Relaxed structures from a DFT study of AlMe2(OiPr) adsorbed on bare Cu(111)

They can include metastable forms and reference structures, such as a clean host or a free molecule. Learned potentials proposed many of the starting structures, and made any amorphous part.

A slab (AlC5Cu108H13O), relaxed in r2SCAN+rVV10 with the first 54 atoms held:
128
Lattice="13.0813 0 0 -6.5407 11.3288 0 0 0 30" pbc="T T F"
Cu 2.907 0 5
Cu 7.267 0 5
Cu 11.628 0 5
Cu 0.727 1.259 5
Cu 5.087 1.259 5
Cu 9.448 1.259 5
Cu -1.454 2.518 5
Cu 2.907 2.518 5
Cu 7.267 2.518 5
Cu 0.727 3.776 5
Cu 5.087 3.776 5
Cu 9.448 3.776 5
Cu -1.454 5.035 5
Cu 2.907 5.035 5
Cu 7.267 5.035 5
Cu -3.634 6.294 5
Cu 0.727 6.294 5
Cu 5.087 6.294 5
Cu -1.454 7.553 5
Cu 2.907 7.553 5
Cu 7.267 7.553 5
Cu -3.634 8.811 5
Cu 0.727 8.811 5
Cu 5.087 8.811 5
Cu -5.814 10.07 5
Cu -1.454 10.07 5
Cu 2.907 10.07 5
Cu 1.454 0 7.056
Cu 5.814 0 7.056
Cu 10.174 0 7.056
Cu -0.727 1.259 7.056
Cu 3.634 1.259 7.056
Cu 7.994 1.259 7.056
Cu 1.454 2.518 7.056
Cu 5.814 2.518 7.056
Cu 10.174 2.518 7.056
Cu -0.727 3.776 7.056
Cu 3.634 3.776 7.056
Cu 7.994 3.776 7.056
Cu -2.907 5.035 7.056
Cu 1.454 5.035 7.056
Cu 5.814 5.035 7.056
Cu -0.727 6.294 7.056
Cu 3.634 6.294 7.056
Cu 7.994 6.294 7.056
Cu -2.907 7.553 7.056
Cu 1.454 7.553 7.056
Cu 5.814 7.553 7.056
Cu -5.087 8.811 7.056
Cu -0.727 8.811 7.056
Cu 3.634 8.811 7.056
Cu -2.907 10.07 7.056
Cu 1.454 10.07 7.056
Cu 5.814 10.07 7.056
Cu 2.174 1.248 9.096
Cu 6.532 1.243 9.096
Cu 10.89 1.245 9.094
Cu -0.009 2.504 9.097
Cu 4.354 2.505 9.1
Cu 8.714 2.501 9.095
Cu -2.178 3.78 9.138
Cu 2.173 3.767 9.094
Cu 6.534 3.761 9.098
Cu -0.024 5.023 9.132
Cu 4.36 5.022 9.095
Cu 8.713 5.019 9.098
Cu -2.179 6.265 9.132
Cu 2.173 6.28 9.096
Cu 6.535 6.283 9.097
Cu -0.005 7.543 9.082
Cu 4.355 7.539 9.096
Cu 8.717 7.541 9.095
Cu -2.19 8.799 9.093
Cu 2.17 8.796 9.102
Cu 6.533 8.799 9.099
Cu -4.371 10.063 9.096
Cu -0.009 10.054 9.101
Cu 4.35 10.054 9.096
Cu -2.189 11.317 9.097
Cu 2.169 11.31 9.095
Cu 6.531 11.315 9.098
Cu 0.723 1.228 11.13
Cu 5.076 1.241 11.137
Cu 9.43 1.228 11.129
Cu 2.903 2.496 11.14
Cu 7.246 2.491 11.133
Cu 11.619 2.467 11.122
Cu 0.74 3.743 11.118
Cu 9.409 3.743 11.125
Cu 5.075 3.757 11.14
Cu 2.904 5.016 11.122
Cu 7.244 5.016 11.133
Cu 0.728 6.311 11.129
Cu 5.077 6.274 11.137
Cu 9.413 6.286 11.118
Cu 2.913 7.541 11.132
Cu 7.251 7.537 11.139
Cu -1.444 7.562 11.124
Cu -3.65 8.799 11.122
Cu 5.078 8.793 11.137
Cu 2.893 10.049 11.138
Cu 7.256 10.05 11.139
Cu -1.466 10.068 11.132
Cu -3.645 11.31 11.137
Cu 0.715 11.307 11.139
Cu 5.074 11.297 11.133
Cu 0.715 8.794 11.151
Cu -1.476 4.995 11.299
O -1.342 5.149 13.298
H -1.366 2.428 13.463
H 9.485 3.629 13.475
Al -0.517 6.739 13.461
H 1.884 5.726 13.842
H -2.745 8.073 13.844
H 1.868 7.455 14.19
H -1.349 9.101 14.176
H 0.018 3.131 14.325
C 1.278 6.537 14.258
C -1.73 8.08 14.253
C -1.065 2.994 14.358
C 9.795 4.188 14.371
C -1.778 4.329 14.392
H 9.307 5.164 14.351
H -1.322 2.388 15.229
H 9.44 3.631 15.24
H -1.488 4.856 15.314
H 1.133 6.32 15.326
H -1.81 7.84 15.323

A slab (AlC5Cu108H13O), relaxed in r2SCAN+rVV10 with the first 54 atoms held:
128
Lattice="13.0813 0 0 -6.5407 11.3288 0 0 0 30" pbc="T T F"
Cu 2.907 0 5
Cu 7.267 0 5
Cu 11.628 0 5
Cu 0.727 1.259 5
Cu 5.087 1.259 5
Cu 9.448 1.259 5
Cu -1.454 2.518 5
Cu 2.907 2.518 5
Cu 7.267 2.518 5
Cu 0.727 3.776 5
Cu 5.087 3.776 5
Cu 9.448 3.776 5
Cu -1.454 5.035 5
Cu 2.907 5.035 5
Cu 7.267 5.035 5
Cu -3.634 6.294 5
Cu 0.727 6.294 5
Cu 5.087 6.294 5
Cu -1.454 7.553 5
Cu 2.907 7.553 5
Cu 7.267 7.553 5
Cu -3.634 8.811 5
Cu 0.727 8.811 5
Cu 5.087 8.811 5
Cu -5.814 10.07 5
Cu -1.454 10.07 5
Cu 2.907 10.07 5
Cu 1.454 0 7.056
Cu 5.814 0 7.056
Cu 10.174 0 7.056
Cu -0.727 1.259 7.056
Cu 3.634 1.259 7.056
Cu 7.994 1.259 7.056
Cu 1.454 2.518 7.056
Cu 5.814 2.518 7.056
Cu 10.174 2.518 7.056
Cu -0.727 3.776 7.056
Cu 3.634 3.776 7.056
Cu 7.994 3.776 7.056
Cu -2.907 5.035 7.056
Cu 1.454 5.035 7.056
Cu 5.814 5.035 7.056
Cu -0.727 6.294 7.056
Cu 3.634 6.294 7.056
Cu 7.994 6.294 7.056
Cu -2.907 7.553 7.056
Cu 1.454 7.553 7.056
Cu 5.814 7.553 7.056
Cu -5.087 8.811 7.056
Cu -0.727 8.811 7.056
Cu 3.634 8.811 7.056
Cu -2.907 10.07 7.056
Cu 1.454 10.07 7.056
Cu 5.814 10.07 7.056
Cu 2.18 1.236 9.126
Cu 6.533 1.244 9.099
Cu 10.896 1.246 9.099
Cu -0.004 2.506 9.096
Cu 4.357 2.507 9.088
Cu 8.716 2.503 9.097
Cu 2.172 3.764 9.096
Cu 6.533 3.761 9.101
Cu 10.895 3.763 9.1
Cu -0.01 5.028 9.095
Cu 4.353 5.019 9.101
Cu 8.712 5.019 9.098
Cu -2.19 6.28 9.099
Cu 2.171 6.283 9.096
Cu 6.531 6.276 9.097
Cu -0.007 7.542 9.097
Cu 4.353 7.537 9.098
Cu 8.709 7.536 9.092
Cu -2.188 8.798 9.095
Cu 2.174 8.8 9.1
Cu 6.533 8.792 9.091
Cu -4.36 10.073 9.131
Cu -0.007 10.061 9.095
Cu 4.355 10.055 9.099
Cu -2.204 11.318 9.131
Cu 2.179 11.316 9.096
Cu 6.534 11.314 9.098
Cu 0.69 1.25 11.122
Cu 9.439 1.239 11.138
Cu 5.086 1.269 11.145
Cu 2.921 2.528 11.13
Cu 7.272 2.504 11.133
Cu 11.612 2.501 11.142
Cu 0.712 3.763 11.122
Cu 5.083 3.762 11.146
Cu 9.439 3.757 11.137
Cu -1.464 5.015 11.14
Cu 2.896 5.036 11.13
Cu 7.257 5.015 11.14
Cu 0.715 6.276 11.137
Cu 5.078 6.274 11.139
Cu 9.436 6.264 11.137
Cu -1.459 7.523 11.134
Cu 2.897 7.536 11.137
Cu 7.253 7.524 11.134
Cu -3.641 8.76 11.115
Cu 0.722 8.789 11.139
Cu 5.069 8.785 11.139
Cu -1.443 10.034 11.119
Cu 7.226 10.03 11.117
Cu 2.897 10.051 11.14
Cu 0.724 11.308 11.125
Cu 5.069 11.307 11.14
Cu -3.65 11.297 11.259
O 2.766 0.104 13.256
Al 3.786 1.556 13.488
H -3.025 8.906 13.609
H -5.229 10.035 13.554
H 1.777 3.218 13.836
H 6.032 0.242 13.871
H 3.319 4.048 14.056
C -4.402 10.485 14.13
H 6.265 1.97 14.153
C 2.796 3.101 14.215
C 5.554 1.146 14.259
C -3.417 9.399 14.507
H 0.881 0.669 15.014
H -3.896 8.638 15.127
H -2.571 9.822 15.056
H 5.395 0.992 15.337
H 2.722 2.946 15.301
C -4.98 11.206 15.331
H 2.358 0.32 15.935
H -5.531 10.507 15.963

A slab (AlC5Cu108H13O), relaxed in r2SCAN+rVV10 with the first 54 atoms held:
128
Lattice="13.0813 0 0 -6.5407 11.3288 0 0 0 30" pbc="T T F"
Cu 2.907 0 5
Cu 7.267 0 5
Cu 11.628 0 5
Cu 0.727 1.259 5
Cu 5.087 1.259 5
Cu 9.448 1.259 5
Cu -1.454 2.518 5
Cu 2.907 2.518 5
Cu 7.267 2.518 5
Cu 0.727 3.776 5
Cu 5.087 3.776 5
Cu 9.448 3.776 5
Cu -1.454 5.035 5
Cu 2.907 5.035 5
Cu 7.267 5.035 5
Cu -3.634 6.294 5
Cu 0.727 6.294 5
Cu 5.087 6.294 5
Cu -1.454 7.553 5
Cu 2.907 7.553 5
Cu 7.267 7.553 5
Cu -3.634 8.811 5
Cu 0.727 8.811 5
Cu 5.087 8.811 5
Cu -5.814 10.07 5
Cu -1.454 10.07 5
Cu 2.907 10.07 5
Cu 1.454 0 7.056
Cu 5.814 0 7.056
Cu 10.174 0 7.056
Cu -0.727 1.259 7.056
Cu 3.634 1.259 7.056
Cu 7.994 1.259 7.056
Cu 1.454 2.518 7.056
Cu 5.814 2.518 7.056
Cu 10.174 2.518 7.056
Cu -0.727 3.776 7.056
Cu 3.634 3.776 7.056
Cu 7.994 3.776 7.056
Cu -2.907 5.035 7.056
Cu 1.454 5.035 7.056
Cu 5.814 5.035 7.056
Cu -0.727 6.294 7.056
Cu 3.634 6.294 7.056
Cu 7.994 6.294 7.056
Cu -2.907 7.553 7.056
Cu 1.454 7.553 7.056
Cu 5.814 7.553 7.056
Cu -5.087 8.811 7.056
Cu -0.727 8.811 7.056
Cu 3.634 8.811 7.056
Cu -2.907 10.07 7.056
Cu 1.454 10.07 7.056
Cu 5.814 10.07 7.056
Cu 2.172 1.248 9.094
Cu 6.536 1.244 9.097
Cu 10.903 1.262 9.125
Cu -0.024 2.505 9.128
Cu 4.358 2.504 9.098
Cu 8.717 2.5 9.104
Cu 2.177 3.762 9.093
Cu 6.533 3.767 9.096
Cu 10.901 3.754 9.128
Cu -0.006 5.024 9.096
Cu 4.354 5.022 9.098
Cu 8.715 5.023 9.096
Cu -2.192 6.285 9.093
Cu 2.173 6.28 9.098
Cu 6.533 6.282 9.1
Cu -0.009 7.539 9.098
Cu 4.35 7.536 9.097
Cu 8.71 7.543 9.098
Cu -2.189 8.799 9.099
Cu 2.173 8.797 9.102
Cu 6.53 8.8 9.099
Cu -4.366 10.058 9.097
Cu -0.009 10.052 9.095
Cu 4.351 10.055 9.091
Cu -2.187 11.316 9.099
Cu 2.171 11.31 9.089
Cu 6.529 11.314 9.102
Cu 0.737 1.227 11.121
Cu 5.074 1.24 11.139
Cu 9.423 1.208 11.133
Cu 2.904 2.499 11.131
Cu 7.247 2.498 11.125
Cu 0.742 3.776 11.117
Cu 5.077 3.757 11.14
Cu 9.411 3.772 11.125
Cu 2.905 5.021 11.137
Cu 7.251 5.019 11.141
Cu -1.456 5.056 11.116
Cu 0.724 6.286 11.138
Cu 5.077 6.273 11.138
Cu 9.435 6.281 11.135
Cu -1.465 7.544 11.14
Cu 2.898 7.533 11.14
Cu 7.257 7.532 11.139
Cu -3.646 8.792 11.14
Cu 0.716 8.792 11.139
Cu 5.076 8.78 11.13
Cu -1.467 10.05 11.138
Cu 2.895 10.041 11.144
Cu 7.261 10.042 11.127
Cu -3.64 11.307 11.138
Cu 0.7 11.3 11.125
Cu 5.061 11.29 11.143
Cu 11.623 2.513 11.255
O 11.412 2.586 13.251
Al 10.739 0.945 13.486
H -1.253 4.562 13.546
H 0.868 3.283 13.617
H 8.243 1.722 13.828
H 6.515 11.1 13.879
C -1.202 3.623 14.124
H 1.859 11.307 14.057
C 8.902 0.937 14.21
H 5.192 9.963 14.153
C 5.496 11.008 14.263
C 0.239 3.362 14.512
H 9.924 3.896 14.994
H 0.323 2.425 15.068
H 0.63 4.175 15.127
H 8.993 1.09 15.295
C -2.128 3.736 15.319
H 5.532 11.222 15.341
H 10.992 2.824 15.922
H -1.828 4.572 15.954

A slab (AlC5Cu108H13O), relaxed in r2SCAN+rVV10 with the first 54 atoms held:
128
Lattice="13.0813 0 0 -6.5407 11.3288 0 0 0 30" pbc="T T F"
Cu 2.907 0 5
Cu 7.267 0 5
Cu 11.628 0 5
Cu 0.727 1.259 5
Cu 5.087 1.259 5
Cu 9.448 1.259 5
Cu -1.454 2.518 5
Cu 2.907 2.518 5
Cu 7.267 2.518 5
Cu 0.727 3.776 5
Cu 5.087 3.776 5
Cu 9.448 3.776 5
Cu -1.454 5.035 5
Cu 2.907 5.035 5
Cu 7.267 5.035 5
Cu -3.634 6.294 5
Cu 0.727 6.294 5
Cu 5.087 6.294 5
Cu -1.454 7.553 5
Cu 2.907 7.553 5
Cu 7.267 7.553 5
Cu -3.634 8.811 5
Cu 0.727 8.811 5
Cu 5.087 8.811 5
Cu -5.814 10.07 5
Cu -1.454 10.07 5
Cu 2.907 10.07 5
Cu 1.454 0 7.056
Cu 5.814 0 7.056
Cu 10.174 0 7.056
Cu -0.727 1.259 7.056
Cu 3.634 1.259 7.056
Cu 7.994 1.259 7.056
Cu 1.454 2.518 7.056
Cu 5.814 2.518 7.056
Cu 10.174 2.518 7.056
Cu -0.727 3.776 7.056
Cu 3.634 3.776 7.056
Cu 7.994 3.776 7.056
Cu -2.907 5.035 7.056
Cu 1.454 5.035 7.056
Cu 5.814 5.035 7.056
Cu -0.727 6.294 7.056
Cu 3.634 6.294 7.056
Cu 7.994 6.294 7.056
Cu -2.907 7.553 7.056
Cu 1.454 7.553 7.056
Cu 5.814 7.553 7.056
Cu -5.087 8.811 7.056
Cu -0.727 8.811 7.056
Cu 3.634 8.811 7.056
Cu -2.907 10.07 7.056
Cu 1.454 10.07 7.056
Cu 5.814 10.07 7.056
Cu 2.172 1.244 9.098
Cu 6.531 1.246 9.098
Cu 10.889 1.25 9.092
Cu -0.009 2.503 9.1
Cu 4.35 2.502 9.097
Cu 8.71 2.508 9.097
Cu 2.17 3.757 9.097
Cu 6.53 3.764 9.1
Cu 10.893 3.764 9.098
Cu -0.006 5.02 9.099
Cu 4.352 5.024 9.098
Cu 8.712 5.023 9.101
Cu -2.184 6.281 9.096
Cu 2.177 6.277 9.094
Cu 6.533 6.277 9.088
Cu -0.005 7.537 9.097
Cu 8.713 7.539 9.098
Cu 4.363 7.553 9.13
Cu -2.181 8.798 9.095
Cu 2.173 8.798 9.095
Cu 6.522 8.797 9.127
Cu 4.362 10.042 9.13
Cu -4.367 10.054 9.095
Cu -0.007 10.058 9.099
Cu -2.189 11.314 9.099
Cu 2.172 11.32 9.093
Cu 6.532 11.316 9.098
Cu 11.615 0.019 11.116
Cu 0.719 1.247 11.141
Cu 5.074 1.238 11.138
Cu 9.43 1.247 11.133
Cu 2.894 2.497 11.139
Cu 7.254 2.497 11.14
Cu 11.616 2.509 11.14
Cu 5.073 3.741 11.133
Cu 0.716 3.756 11.141
Cu 9.436 3.756 11.138
Cu -1.46 5.013 11.138
Cu 2.891 5.009 11.127
Cu 7.257 5.005 11.143
Cu 0.711 6.27 11.14
Cu 5.095 6.253 11.142
Cu 9.455 6.264 11.129
Cu -1.462 7.533 11.136
Cu 2.872 7.523 11.119
Cu 7.269 7.497 11.133
Cu -3.637 8.792 11.121
Cu 0.705 8.791 11.135
Cu -5.802 10.069 11.121
Cu -1.466 10.05 11.139
Cu 2.865 10.063 11.116
Cu -3.639 11.312 11.142
Cu 0.706 11.315 11.139
Cu 5.069 8.806 11.256
O 5.257 8.858 13.252
Al 5.971 7.236 13.486
H 4.821 10.833 13.526
H 2.721 9.525 13.661
H -4.632 8.09 13.791
H 3.693 6.011 13.911
H 8.352 6.343 14.029
C 4.796 9.902 14.12
H 5.044 4.903 14.165
C 7.82 7.285 14.181
C 4.718 5.94 14.283
C 3.367 9.627 14.541
H 6.765 10.219 14.941
H 3.308 8.698 15.113
H 2.979 10.444 15.152
H 7.735 7.44 15.266
C 5.745 10.048 15.291
H 4.69 6.15 15.362
H 5.734 9.145 15.909
H 5.447 10.889 15.919

The free adsorbate (AlC5H13O), relaxed in r2SCAN+rVV10:
20
AlC5H13O
Al 0.855 1.169 -0.07
C -0.327 2.422 0.842
H -1.064 1.934 1.483
H -0.887 3.019 0.114
H 0.228 3.135 1.456
C 2.544 1.66 -0.889
H 2.44 2.524 -1.552
H 2.97 0.841 -1.471
H 3.283 1.945 -0.134
C -0.278 -2.559 0.724
C -0.722 -1.18 0.27
C -1.757 -1.255 -0.841
O 0.411 -0.465 -0.187
H -1.122 -3.138 1.103
H 0.471 -2.478 1.512
H 0.167 -3.098 -0.115
H -1.171 -0.656 1.128
H -2.076 -0.254 -1.138
H -1.327 -1.752 -1.714
H -2.638 -1.814 -0.52

A slab (AlC5Cu108H13O), relaxed in rev-vdW-DF2 with the first 54 atoms held:
128
Lattice="13.2553 0 0 -6.6277 11.4794 0 0 0 30.399" pbc="T T F"
Cu 2.946 0 5.066
Cu 7.364 0 5.066
Cu 11.783 0 5.066
Cu 0.737 1.276 5.066
Cu 5.155 1.276 5.066
Cu 9.574 1.276 5.066
Cu -1.473 2.551 5.066
Cu 2.946 2.551 5.066
Cu 7.364 2.551 5.066
Cu 0.737 3.826 5.066
Cu 5.155 3.826 5.066
Cu 9.574 3.826 5.066
Cu -1.473 5.102 5.066
Cu 2.946 5.102 5.066
Cu 7.364 5.102 5.066
Cu -3.682 6.378 5.066
Cu 0.737 6.378 5.066
Cu 5.155 6.378 5.066
Cu -1.473 7.654 5.066
Cu 2.946 7.654 5.066
Cu 7.364 7.654 5.066
Cu -3.682 8.928 5.066
Cu 0.737 8.928 5.066
Cu 5.155 8.928 5.066
Cu -5.891 10.204 5.066
Cu -1.473 10.204 5.066
Cu 2.946 10.204 5.066
Cu 1.473 0 7.15
Cu 5.891 0 7.15
Cu 10.309 0 7.15
Cu -0.737 1.276 7.15
Cu 3.682 1.276 7.15
Cu 8.1 1.276 7.15
Cu 1.473 2.551 7.15
Cu 5.891 2.551 7.15
Cu 10.309 2.551 7.15
Cu -0.737 3.826 7.15
Cu 3.682 3.826 7.15
Cu 8.1 3.826 7.15
Cu -2.946 5.102 7.15
Cu 1.473 5.102 7.15
Cu 5.891 5.102 7.15
Cu -0.737 6.378 7.15
Cu 3.682 6.378 7.15
Cu 8.1 6.378 7.15
Cu -2.946 7.654 7.15
Cu 1.473 7.654 7.15
Cu 5.891 7.654 7.15
Cu -5.155 8.928 7.15
Cu -0.737 8.928 7.15
Cu 3.682 8.928 7.15
Cu -2.946 10.204 7.15
Cu 1.473 10.204 7.15
Cu 5.891 10.204 7.15
Cu 2.2 1.26 9.216
Cu 6.617 1.255 9.216
Cu 11.032 1.257 9.212
Cu -0.012 2.533 9.215
Cu 4.409 2.534 9.219
Cu 8.828 2.529 9.212
Cu 2.199 3.813 9.212
Cu 6.618 3.807 9.217
Cu 4.414 5.085 9.214
Cu 8.827 5.083 9.215
Cu 2.199 6.358 9.213
Cu 6.619 6.362 9.216
Cu -0.008 7.639 9.201
Cu 4.41 7.635 9.215
Cu 8.83 7.637 9.212
Cu -2.22 8.91 9.214
Cu 2.197 8.909 9.22
Cu 6.618 8.912 9.219
Cu -4.431 10.192 9.215
Cu -0.011 10.183 9.22
Cu 4.406 10.185 9.216
Cu -2.221 11.463 9.215
Cu 2.196 11.457 9.215
Cu 6.615 11.462 9.217
Cu -2.208 3.829 9.259
Cu -0.029 5.085 9.253
Cu -2.209 6.345 9.254
Cu 0.726 1.24 11.282
Cu 9.552 1.239 11.281
Cu 5.139 1.251 11.286
Cu 2.936 2.522 11.289
Cu 7.34 2.517 11.284
Cu 11.768 2.495 11.268
Cu 0.742 3.786 11.264
Cu 5.139 3.8 11.289
Cu 9.531 3.785 11.266
Cu 2.936 5.074 11.27
Cu 7.337 5.075 11.281
Cu 0.732 6.384 11.275
Cu 5.14 6.35 11.287
Cu 9.534 6.363 11.265
Cu 2.946 7.633 11.279
Cu 7.344 7.63 11.29
Cu -1.462 7.653 11.277
Cu -3.7 8.907 11.271
Cu 0.723 8.902 11.3
Cu 5.141 8.903 11.286
Cu -1.49 10.195 11.278
Cu 2.928 10.176 11.289
Cu 7.349 10.177 11.289
Cu 0.721 11.45 11.289
Cu 5.138 11.442 11.284
Cu -3.698 11.453 11.287
Cu -1.503 5.053 11.465
O -1.4 5.295 13.485
H 11.763 2.568 13.702
H 9.54 3.857 13.694
Al -0.441 6.823 13.656
H 1.872 5.601 14.029
H -2.539 8.383 14.044
H 2.009 7.337 14.393
H -1.027 9.255 14.39
C 1.339 6.465 14.454
C -1.525 8.275 14.459
C -1.182 3.143 14.596
H -0.087 3.245 14.575
C 9.88 4.412 14.591
C -1.859 4.503 14.602
H 9.424 5.412 14.569
H -1.467 2.557 15.483
H 9.512 3.87 15.475
H -1.549 5.043 15.521
H 1.167 6.254 15.527
H -1.632 8.033 15.535

A slab (AlC5Cu108H13O), relaxed in vdW-DF2 with the first 54 atoms held:
128
Lattice="13.7917 0 0 -6.8958 11.9439 0 0 0 31.629" pbc="T T F"
Cu 3.065 0 5.271
Cu 7.662 0 5.271
Cu 12.259 0 5.271
Cu 0.766 1.327 5.271
Cu 5.363 1.327 5.271
Cu 9.961 1.327 5.271
Cu -1.533 2.655 5.271
Cu 3.065 2.655 5.271
Cu 7.662 2.655 5.271
Cu 0.767 3.981 5.271
Cu 5.363 3.981 5.271
Cu 9.961 3.981 5.271
Cu -1.533 5.308 5.271
Cu 3.065 5.308 5.271
Cu 7.662 5.308 5.271
Cu -3.831 6.636 5.271
Cu 0.766 6.636 5.271
Cu 5.363 6.636 5.271
Cu -1.533 7.963 5.271
Cu 3.065 7.963 5.271
Cu 7.662 7.963 5.271
Cu -3.831 9.289 5.271
Cu 0.767 9.289 5.271
Cu 5.363 9.289 5.271
Cu -6.13 10.617 5.271
Cu -1.533 10.617 5.271
Cu 3.065 10.617 5.271
Cu 1.533 0 7.439
Cu 6.13 0 7.439
Cu 10.726 0 7.439
Cu -0.766 1.327 7.439
Cu 3.831 1.327 7.439
Cu 8.428 1.327 7.439
Cu 1.533 2.655 7.439
Cu 6.13 2.655 7.439
Cu 10.726 2.655 7.439
Cu -0.766 3.981 7.439
Cu 3.831 3.981 7.439
Cu 8.428 3.981 7.439
Cu -3.065 5.308 7.439
Cu 1.533 5.308 7.439
Cu 6.13 5.308 7.439
Cu -0.767 6.636 7.439
Cu 3.831 6.636 7.439
Cu 8.428 6.636 7.439
Cu -3.065 7.963 7.439
Cu 1.533 7.963 7.439
Cu 6.13 7.963 7.439
Cu -5.363 9.289 7.439
Cu -0.767 9.289 7.439
Cu 3.831 9.289 7.439
Cu -3.065 10.617 7.439
Cu 1.533 10.617 7.439
Cu 6.13 10.617 7.439
Cu 2.284 1.3 9.586
Cu 6.879 1.297 9.587
Cu 11.472 1.296 9.576
Cu -0.017 2.624 9.58
Cu 4.582 2.626 9.589
Cu 9.18 2.62 9.577
Cu -2.298 3.982 9.641
Cu 2.284 3.958 9.578
Cu 6.881 3.952 9.588
Cu -0.038 5.282 9.633
Cu 4.586 5.281 9.586
Cu 9.179 5.278 9.581
Cu -2.301 6.588 9.635
Cu 2.278 6.605 9.586
Cu 6.882 6.609 9.586
Cu -0.014 7.937 9.567
Cu 4.584 7.934 9.585
Cu 9.183 7.936 9.579
Cu -2.313 9.255 9.587
Cu 2.282 9.259 9.588
Cu 6.881 9.261 9.589
Cu -4.614 10.592 9.586
Cu -0.017 10.587 9.587
Cu 4.581 10.586 9.586
Cu -2.316 11.917 9.585
Cu 2.28 11.912 9.585
Cu 6.879 11.915 9.587
Cu 0.749 1.272 11.742
Cu 5.339 1.287 11.748
Cu 9.931 1.275 11.741
Cu 7.628 2.605 11.746
Cu 12.237 2.57 11.713
Cu 0.771 3.918 11.711
Cu 9.903 3.919 11.717
Cu 3.042 5.267 11.731
Cu 7.626 5.265 11.744
Cu 0.743 6.64 11.746
Cu 5.34 6.591 11.749
Cu 9.909 6.604 11.716
Cu -1.515 7.941 11.748
Cu 3.059 7.927 11.736
Cu -3.853 9.247 11.731
Cu 5.344 9.247 11.748
Cu 0.749 9.257 11.749
Cu -1.558 10.592 11.736
Cu 3.041 10.574 11.749
Cu -3.855 11.9 11.749
Cu 5.34 11.888 11.746
Cu 3.048 2.608 11.75
Cu 5.337 3.94 11.75
Cu 7.634 7.923 11.751
Cu 7.642 10.572 11.75
Cu 0.743 11.9 11.75
Cu -1.578 5.221 11.972
O -1.398 5.492 14.096
Al -0.526 7.058 14.346
H -1.425 2.735 14.358
H 10.083 4 14.38
H 1.873 6.017 14.688
H -2.688 8.529 14.677
H 1.892 7.752 15.033
H -1.234 9.484 14.993
C 1.294 6.839 15.116
C -1.68 8.49 15.098
C -1.119 3.321 15.231
H -0.036 3.453 15.195
C -1.833 4.678 15.245
H 9.965 5.546 15.241
C 10.431 4.558 15.256
H -1.371 2.749 16.128
H -1.522 5.22 16.15
H 10.096 4.026 16.151
H 1.169 6.629 16.188
H -1.781 8.293 16.175
